Relaxed structures: Pm-3m TmIn3(110) on C2/m As2Te3(001)

5 cells of TmIn3(110) on 5 of As2Te3(001), with [1-1-1] along [1-10]; the film is strained by +4.4% and −3.7% in the plane and +0.0% along its normal. The learned potential PET-MAD placed the film on the substrate, for up to three pairs of terminations. DFT then relaxed up to 6 Å on each side of the interface, with the rest of the substrate held and the rest of the film rigid, and the same atoms of each slab alone.

The interface (60 As, 60 In, 90 Te and 20 Tm atoms), relaxed in r2SCAN+rVV10:
230
Lattice="2.0108 7.3267 0 -18.0974 7.3267 0 0 0 56" pbc="T T F"
As -14.061 6.978 7.1
As -10.04 6.978 7.1
As -6.018 6.978 7.1
As -1.996 6.978 7.1
As -16.072 14.304 7.1
Te -4.019 2.103 7.947
Te 0.003 2.103 7.947
Te -14.073 9.429 7.947
Te -10.051 9.429 7.947
Te -6.029 9.429 7.947
Te -12.051 5.908 8.538
Te -8.029 5.908 8.538
Te -4.008 5.908 8.538
Te 0.014 5.908 8.538
Te -14.062 13.234 8.538
As -2.014 1.299 9.917
As -16.09 8.626 9.917
As -12.068 8.626 9.917
As -8.047 8.626 9.917
As -4.025 8.626 9.917
Te -6.032 3.805 11.013
Te -2.01 3.805 11.013
Te -16.086 11.132 11.013
Te -12.064 11.132 11.013
Te -8.043 11.132 11.013
Te -0.002 0.297 11.669
Te -14.077 7.623 11.669
Te -10.056 7.623 11.669
Te -6.034 7.623 11.669
Te -2.012 7.623 11.669
As -4.022 2.824 12.765
As 0 2.824 12.765
As -14.076 10.151 12.765
As -10.054 10.151 12.765
As -6.033 10.151 12.765
Te -12.065 5.443 14.225
Te -8.043 5.442 14.225
Te -4.022 5.442 14.225
Te 0 5.442 14.225
Te -14.076 12.769 14.225
Te -2.011 1.92 14.697
Te -16.087 9.246 14.697
Te -12.065 9.246 14.697
Te -8.043 9.246 14.697
Te -4.022 9.246 14.697
As -10.054 4.353 15.723
As -6.032 4.353 15.723
As -2.011 4.353 15.723
As -16.087 11.68 15.723
As -12.065 11.68 15.723
As 0 0.545 16.977
As -14.076 7.871 16.977
As -10.054 7.871 16.977
As -6.032 7.871 16.977
As -2.011 7.871 16.977
Te -4.022 2.978 18.003
Te 0 2.978 18.003
Te -14.076 10.305 18.003
Te -10.054 10.305 18.003
Te -6.032 10.305 18.003
Te -16.087 6.782 18.475
Te -12.065 6.782 18.475
Te -8.043 6.782 18.475
Te -4.022 6.782 18.475
Te 0 6.782 18.475
As -2.011 2.074 19.935
As -16.087 9.4 19.935
As -12.065 9.4 19.935
As -8.043 9.4 19.935
As -4.022 9.4 19.935
Te -10.054 4.606 21.02
Te -6.032 4.606 21.02
Te -2.011 4.606 21.02
Te -16.087 11.932 21.02
Te -12.065 11.932 21.02
Te 0 1.101 21.67
Te -14.076 8.428 21.67
Te -10.054 8.428 21.67
Te -6.032 8.428 21.67
Te -2.011 8.428 21.67
As -8.043 3.634 22.755
As -4.022 3.634 22.755
As 0 3.634 22.755
As -14.076 10.96 22.755
As -10.054 10.96 22.755
Te -12.065 6.252 24.215
Te -8.043 6.252 24.215
Te -4.022 6.252 24.215
Te 0 6.252 24.215
Te -14.076 13.579 24.215
Te -6.032 2.729 24.686
Te -2.011 2.729 24.686
Te -16.087 10.056 24.686
Te -12.065 10.056 24.686
Te -8.043 10.056 24.686
As -10.054 5.162 25.713
As -6.032 5.162 25.713
As -2.011 5.162 25.713
As -16.087 12.489 25.713
As -12.065 12.489 25.713
As 0 1.354 26.967
As -14.076 8.681 26.967
As -10.054 8.681 26.967
As -6.032 8.681 26.967
As -2.011 8.681 26.967
Te -8.043 3.788 27.993
Te -4.022 3.788 27.993
Te 0 3.788 27.993
Te -14.076 11.114 27.993
Te -10.054 11.114 27.993
Te -16.087 7.591 28.465
Te -12.065 7.591 28.465
Te -8.043 7.591 28.465
Te -4.022 7.591 28.465
Te 0 7.591 28.465
As -6.032 2.883 29.924
As -2.011 2.883 29.924
As -16.087 10.21 29.924
As -12.065 10.21 29.924
As -8.043 10.21 29.924
Te -9.956 5.502 30.903
Te -2.006 5.466 30.858
Te -16.196 12.832 30.883
Te -12.195 12.811 30.985
Te -6.007 5.351 31.294
Te -0.032 1.904 31.596
Te -6.053 9.168 31.611
Te -10.004 9.323 31.63
Te -3.993 1.931 31.711
Te -14.074 9.327 31.706
As -0.1 4.648 32.484
As -11.969 4.885 32.665
As -14.098 11.911 32.699
As -7.995 4.291 32.802
As -4.126 4.258 32.951
Te -12.077 7.337 33.897
Te -0.726 6.897 34.109
Te -16.493 7.326 34.14
Te -6.027 3.321 34.586
Te -12.225 11.239 34.623
Te -8.107 6.678 34.731
As -10.483 5.577 35.066
As -14.706 6.253 35.733
Te -1.921 2.226 35.839
Te -15.593 10.106 35.95
As 0.818 5.954 36.072
Te -4.494 7.382 36.052
Te -10.195 9.254 36.342
As -3.335 5.016 36.378
As -6.443 10.474 36.489
Tm -6.54 5.256 36.925
Tm -17.633 8.145 37.026
Tm -1.512 7.113 37.199
In -12.121 6.89 37.44
Tm -13.01 9.876 37.383
In -4.858 2.638 37.514
In -7.593 8.233 37.47
In -0.436 4.048 37.584
Tm -8.741 11.447 37.615
In -14.397 12.674 37.667
In -14.696 7.673 39.132
In -15.907 10.457 39.127
In -2.144 1.831 39.242
In -7.797 3.249 39.155
In -3.28 4.845 39.162
In -9.104 6.225 39.164
In 1.045 6.291 39.213
In -4.68 7.624 39.161
In -11.553 12.046 39.162
In -10.255 9.128 39.36
In -6.216 5.451 40.524
Tm -4.995 2.527 40.738
In -1.823 6.949 40.677
In -17.451 8.385 40.727
In -13.066 9.809 40.718
Tm -0.514 4.016 40.781
Tm -11.851 6.892 40.805
Tm -7.4 8.394 40.809
In -8.63 11.31 40.772
Tm -14.289 12.762 40.796
In -9.007 6.185 42.344
In -14.661 7.666 42.349
In -2.18 1.811 42.368
In -7.813 3.273 42.381
In -3.42 4.749 42.358
In 1.025 6.22 42.37
In -4.6 7.652 42.38
In -10.254 9.127 42.448
In -15.855 10.573 42.403
In -11.452 12.022 42.366
In -4.998 2.522 43.969
In -0.574 3.988 43.969
Tm -6.204 5.453 43.969
In -11.835 6.918 43.969
Tm -1.781 6.918 43.969
Tm -17.465 8.384 43.969
In -7.411 8.384 43.969
Tm -13.041 9.849 43.969
Tm -8.617 11.314 43.969
In -14.248 12.78 43.969
In -2.186 1.751 45.628
In -7.812 3.293 45.629
In -3.388 4.759 45.629
In -9.022 6.147 45.628
In 1.036 6.224 45.629
In -4.598 7.613 45.628
In -14.649 7.689 45.629
In -10.225 9.155 45.629
In -15.859 10.543 45.628
In -11.435 12.009 45.628
Tm -4.998 2.519 47.149
Tm -0.574 3.984 47.149
Tm -11.834 6.915 47.149
Tm -7.411 8.38 47.149
Tm -14.247 12.776 47.149
In -6.204 5.45 47.495
In -1.78 6.916 47.495
In -17.465 8.381 47.495
In -13.041 9.846 47.495
In -8.617 11.312 47.495
In -2.159 1.745 48.843
In -7.825 3.288 48.839
In -3.401 4.754 48.839
In -8.996 6.141 48.843
In 1.023 6.219 48.839
In -4.572 7.607 48.843
In -14.662 7.684 48.839
In -10.238 9.15 48.839
In -15.833 10.537 48.843
In -11.409 12.003 48.843

The strained slab of Pm-3m TmIn3(110) alone (60 In and 20 Tm atoms), relaxed in r2SCAN+rVV10:
80
Lattice="2.0108 7.3267 0 -18.0974 7.3267 0 0 0 25.6" pbc="T T F"
In -5.07 2.53 7.114
In -0.646 3.996 7.114
In -11.907 6.926 7.114
In -7.483 8.392 7.114
In -14.32 12.788 7.114
Tm -6.277 5.461 7.391
Tm -1.853 6.926 7.391
Tm -17.537 8.392 7.391
Tm -13.113 9.857 7.391
Tm -8.69 11.322 7.391
In -2.257 1.842 8.713
In -7.882 3.218 8.714
In -3.458 4.683 8.714
In 0.965 6.148 8.714
In -9.094 6.238 8.713
In -14.719 7.614 8.714
In -4.67 7.704 8.713
In -10.295 9.079 8.714
In -15.93 10.634 8.713
In -11.507 12.1 8.713
Tm -5.069 2.529 10.494
Tm -0.645 3.994 10.494
In -6.275 5.46 10.46
Tm -11.905 6.925 10.494
In -1.851 6.925 10.46
In -17.536 8.39 10.46
Tm -7.482 8.39 10.494
In -13.112 9.856 10.46
In -8.688 11.321 10.46
Tm -14.319 12.786 10.494
In -2.251 1.775 12.001
In -7.886 3.283 12
In -3.462 4.749 12
In -9.088 6.171 12.001
In 0.961 6.214 12
In -4.664 7.636 12.001
In -14.723 7.679 12
In -10.299 9.145 12
In -15.925 10.567 12.001
In -11.501 12.032 12.001
In -5.069 2.529 13.646
In -0.645 3.994 13.646
Tm -6.275 5.46 13.646
In -11.905 6.925 13.646
Tm -1.851 6.925 13.646
Tm -17.536 8.39 13.646
In -7.482 8.39 13.646
Tm -13.112 9.856 13.646
Tm -8.688 11.321 13.646
In -14.318 12.786 13.646
In -2.256 1.758 15.304
In -7.882 3.3 15.305
In -3.459 4.765 15.305
In -9.093 6.154 15.304
In 0.965 6.231 15.305
In -4.669 7.619 15.304
In -14.719 7.696 15.305
In -10.295 9.161 15.305
In -15.93 10.55 15.304
In -11.506 12.015 15.304
Tm -5.068 2.525 16.826
Tm -0.644 3.991 16.826
Tm -11.905 6.921 16.826
Tm -7.481 8.387 16.826
Tm -14.318 12.783 16.826
In -6.275 5.457 17.172
In -1.851 6.922 17.172
In -17.535 8.388 17.172
In -13.111 9.853 17.172
In -8.688 11.318 17.172
In -2.23 1.752 18.52
In -7.895 3.295 18.515
In -3.472 4.76 18.515
In -9.067 6.148 18.52
In 0.952 6.226 18.515
In -4.643 7.613 18.52
In -14.732 7.691 18.515
In -10.308 9.156 18.515
In -15.903 10.544 18.52
In -11.48 12.009 18.52

The interface (60 As, 60 In, 90 Te and 20 Tm atoms), relaxed in r2SCAN+rVV10:
230
Lattice="2.0108 7.3267 0 -18.0974 7.3267 0 0 0 56" pbc="T T F"
As -14.061 6.978 7.085
As -10.04 6.978 7.085
As -6.018 6.978 7.085
As -1.996 6.978 7.085
As -16.072 14.304 7.085
Te -4.019 2.103 7.933
Te 0.003 2.103 7.933
Te -14.073 9.429 7.933
Te -10.051 9.429 7.933
Te -6.029 9.429 7.933
Te -12.051 5.908 8.523
Te -8.029 5.908 8.523
Te -4.008 5.908 8.523
Te 0.014 5.908 8.523
Te -14.062 13.234 8.523
As -2.014 1.299 9.902
As -16.09 8.626 9.902
As -12.068 8.626 9.902
As -8.047 8.626 9.902
As -4.025 8.626 9.902
Te -6.032 3.805 10.998
Te -2.01 3.805 10.998
Te -16.086 11.132 10.998
Te -12.064 11.132 10.998
Te -8.043 11.132 10.998
Te -0.002 0.297 11.654
Te -14.077 7.623 11.654
Te -10.056 7.623 11.654
Te -6.034 7.623 11.654
Te -2.012 7.623 11.654
As -4.022 2.824 12.75
As 0 2.824 12.75
As -14.076 10.151 12.75
As -10.054 10.151 12.75
As -6.033 10.151 12.75
Te -12.065 5.443 14.21
Te -8.043 5.442 14.21
Te -4.022 5.442 14.21
Te 0 5.442 14.21
Te -14.076 12.769 14.21
Te -2.011 1.92 14.682
Te -16.087 9.246 14.682
Te -12.065 9.246 14.682
Te -8.043 9.246 14.682
Te -4.022 9.246 14.682
As -10.054 4.353 15.708
As -6.032 4.353 15.708
As -2.011 4.353 15.708
As -16.087 11.68 15.708
As -12.065 11.68 15.708
As 0 0.545 16.962
As -14.076 7.871 16.962
As -10.054 7.871 16.962
As -6.032 7.871 16.962
As -2.011 7.871 16.962
Te -4.022 2.978 17.988
Te 0 2.978 17.988
Te -14.076 10.305 17.988
Te -10.054 10.305 17.988
Te -6.032 10.305 17.988
Te -16.087 6.782 18.46
Te -12.065 6.782 18.46
Te -8.043 6.782 18.46
Te -4.022 6.782 18.46
Te 0 6.782 18.46
As -2.011 2.074 19.92
As -16.087 9.4 19.92
As -12.065 9.4 19.92
As -8.043 9.4 19.92
As -4.022 9.4 19.92
Te -10.054 4.606 21.005
Te -6.032 4.606 21.005
Te -2.011 4.606 21.005
Te -16.087 11.932 21.005
Te -12.065 11.932 21.005
Te 0 1.101 21.655
Te -14.076 8.428 21.655
Te -10.054 8.428 21.655
Te -6.032 8.428 21.655
Te -2.011 8.428 21.655
As -8.043 3.634 22.74
As -4.022 3.634 22.74
As 0 3.634 22.74
As -14.076 10.96 22.74
As -10.054 10.96 22.74
Te -12.065 6.252 24.2
Te -8.043 6.252 24.2
Te -4.022 6.252 24.2
Te 0 6.252 24.2
Te -14.076 13.579 24.2
Te -6.032 2.729 24.672
Te -2.011 2.729 24.672
Te -16.087 10.056 24.672
Te -12.065 10.056 24.672
Te -8.043 10.056 24.672
As -10.054 5.162 25.698
As -6.032 5.162 25.698
As -2.011 5.162 25.698
As -16.087 12.489 25.698
As -12.065 12.489 25.698
As 0 1.354 26.952
As -14.076 8.681 26.952
As -10.054 8.681 26.952
As -6.032 8.681 26.952
As -2.011 8.681 26.952
Te -8.043 3.788 27.978
Te -4.022 3.788 27.978
Te 0 3.788 27.978
Te -14.076 11.114 27.978
Te -10.054 11.114 27.978
Te -16.087 7.591 28.45
Te -12.065 7.591 28.45
Te -8.043 7.591 28.45
Te -4.022 7.591 28.45
Te 0 7.591 28.45
As -6.032 2.883 29.909
As -2.011 2.883 29.909
As -16.087 10.21 29.909
As -12.065 10.21 29.909
As -8.043 10.21 29.909
Te -5.984 5.437 30.909
Te -10.105 5.41 31
Te -1.865 5.381 31.043
Te -16.016 12.637 31.223
Te -12.099 12.647 31.185
Te 0.028 1.854 31.637
Te -14.076 9.097 31.559
Te -10.046 9.183 31.613
Te -6.047 9.27 31.631
Te -4.005 1.958 31.65
As -3.992 4.544 32.607
As -8.143 4.535 32.686
As 0.077 4.211 32.823
As -14.076 11.508 32.941
As -10.118 11.626 32.879
Te -3.977 7.434 33.698
Te -8.061 7.233 33.948
Te -12.114 6.932 34.475
Te -2.161 3.195 34.645
Te -11.919 10.345 34.638
Te -6.016 3.69 34.656
Te -16.057 6.647 34.67
Te 0.296 7.679 34.792
Te -16.056 10.277 34.775
Te -7.896 10.812 34.795
As -5.99 6.276 35.251
As -2.023 6.515 35.306
As -10.034 5.973 35.848
As -12.471 12.449 36.166
As 0.979 4.766 36.413
In -12.832 7.569 37.301
In -14.214 10.328 37.267
In -1.663 4.33 37.366
In -8.31 8.928 37.389
In -15.141 13.601 37.406
In -5.985 3.098 37.528
In -0.636 1.452 37.568
In -2.921 7.646 37.561
In -9.676 11.752 37.592
In -7.26 5.977 37.705
In -4.389 5.309 38.845
In -8.821 3.733 38.92
In -11.234 9.613 38.858
Tm -10.059 6.698 39.038
In -15.656 8.257 38.966
Tm -12.461 12.59 39.049
In -0.165 6.755 39.053
Tm -16.924 11.175 39.122
Tm -3.214 2.404 39.301
Tm -5.584 8.22 39.261
In -12.847 7.465 40.689
In -8.464 8.936 40.692
In -14.038 10.414 40.659
In -9.632 11.844 40.713
In -15.285 13.358 40.688
In -0.393 1.605 40.761
In -6.026 3.109 40.768
In -1.576 4.555 40.76
In -7.23 6.005 40.762
In -2.795 7.462 40.755
Tm -8.822 3.795 42.296
Tm -4.398 5.279 42.294
In -10.038 6.731 42.283
Tm 0.008 6.748 42.331
Tm -15.651 8.212 42.267
Tm -11.244 9.66 42.284
In -16.865 11.142 42.312
In -12.448 12.6 42.293
In -3.204 2.353 42.387
In -5.638 8.204 42.361
In -0.382 1.61 43.944
In -6.012 3.075 43.944
In -1.588 4.54 43.944
In -7.219 6.006 43.944
In -12.849 7.471 43.944
In -2.795 7.471 43.944
In -8.425 8.937 43.944
In -14.055 10.402 43.944
In -9.632 11.867 43.944
In -15.262 13.332 43.944
Tm -3.196 2.341 45.506
In -8.825 3.808 45.542
In -4.402 5.274 45.542
Tm -10.033 6.737 45.506
In 0.022 6.739 45.542
In -15.662 8.204 45.542
Tm -5.609 8.203 45.506
In -11.238 9.67 45.542
Tm -16.87 11.133 45.506
Tm -12.446 12.599 45.506
In -0.373 1.657 47.293
In -6.022 3.026 47.291
In -1.598 4.491 47.291
In -7.21 6.053 47.293
In -12.858 7.422 47.291
In -2.787 7.519 47.293
In -8.434 8.887 47.291
In -14.047 10.449 47.293
In -9.623 11.915 47.293
In -15.271 13.284 47.291
Tm -8.83 3.808 48.674
Tm -4.407 5.274 48.674
Tm 0.017 6.739 48.674
Tm -15.667 8.204 48.674
Tm -11.243 9.67 48.674
In -3.196 2.346 48.877
In -10.033 6.742 48.877
In -5.609 8.207 48.877
In -16.87 11.138 48.877
In -12.446 12.603 48.877

The strained slab of Pm-3m TmIn3(110) alone (60 In and 20 Tm atoms), relaxed in r2SCAN+rVV10:
80
Lattice="2.0108 7.3267 0 -18.0974 7.3267 0 0 0 25.6" pbc="T T F"
In -0.414 1.575 7.121
In -5.939 3.136 7.124
In -1.512 4.605 7.123
In -7.253 5.972 7.123
In -2.826 7.439 7.122
In -12.778 7.533 7.122
In -8.354 8.998 7.123
In -14.09 10.367 7.121
In -9.667 11.833 7.123
In -15.188 13.396 7.122
In -8.809 3.822 8.507
In -4.383 5.288 8.505
In 0.041 6.754 8.512
In -15.645 8.219 8.513
In -11.222 9.682 8.509
Tm -3.176 2.358 8.817
Tm -10.015 6.752 8.817
Tm -5.591 8.218 8.817
Tm -16.851 11.149 8.817
Tm -12.428 12.614 8.817
In -0.349 1.577 10.325
In -6.006 3.138 10.325
In -1.582 4.603 10.325
In -7.186 5.973 10.325
In -2.762 7.439 10.324
In -12.844 7.533 10.325
In -8.42 8.998 10.325
In -14.023 10.369 10.325
In -9.599 11.834 10.325
In -15.256 13.395 10.325
In -3.178 2.358 11.947
In -10.015 6.753 11.947
In -5.591 8.219 11.947
In -16.852 11.15 11.947
In -12.428 12.615 11.947
Tm -8.809 3.823 11.969
Tm -4.384 5.288 11.969
Tm 0.04 6.754 11.97
Tm -15.645 8.219 11.97
Tm -11.222 9.684 11.969
In -0.363 1.625 13.582
In -5.994 3.091 13.582
In -1.57 4.556 13.582
In -7.2 6.021 13.582
In -12.83 7.487 13.582
In -2.776 7.487 13.582
In -8.407 8.952 13.582
In -14.037 10.417 13.582
In -9.613 11.883 13.582
In -15.243 13.348 13.582
Tm -3.178 2.357 15.144
Tm -10.015 6.753 15.144
Tm -5.591 8.218 15.144
Tm -16.852 11.149 15.144
Tm -12.428 12.614 15.144
In -8.807 3.824 15.18
In -4.383 5.289 15.18
In 0.041 6.755 15.18
In -15.644 8.22 15.18
In -11.22 9.685 15.18
In -0.355 1.673 16.931
In -6.003 3.042 16.928
In -1.579 4.507 16.928
In -7.192 6.069 16.931
In -12.84 7.438 16.928
In -2.768 7.534 16.931
In -8.416 8.903 16.928
In -14.029 10.465 16.931
In -9.605 11.93 16.931
In -15.253 13.299 16.928
Tm -8.812 3.824 18.312
Tm -4.388 5.289 18.312
Tm 0.036 6.755 18.312
Tm -15.649 8.22 18.312
Tm -11.225 9.685 18.312
In -3.178 2.361 18.515
In -10.014 6.757 18.515
In -5.591 8.223 18.515
In -16.851 11.153 18.515
In -12.427 12.618 18.515
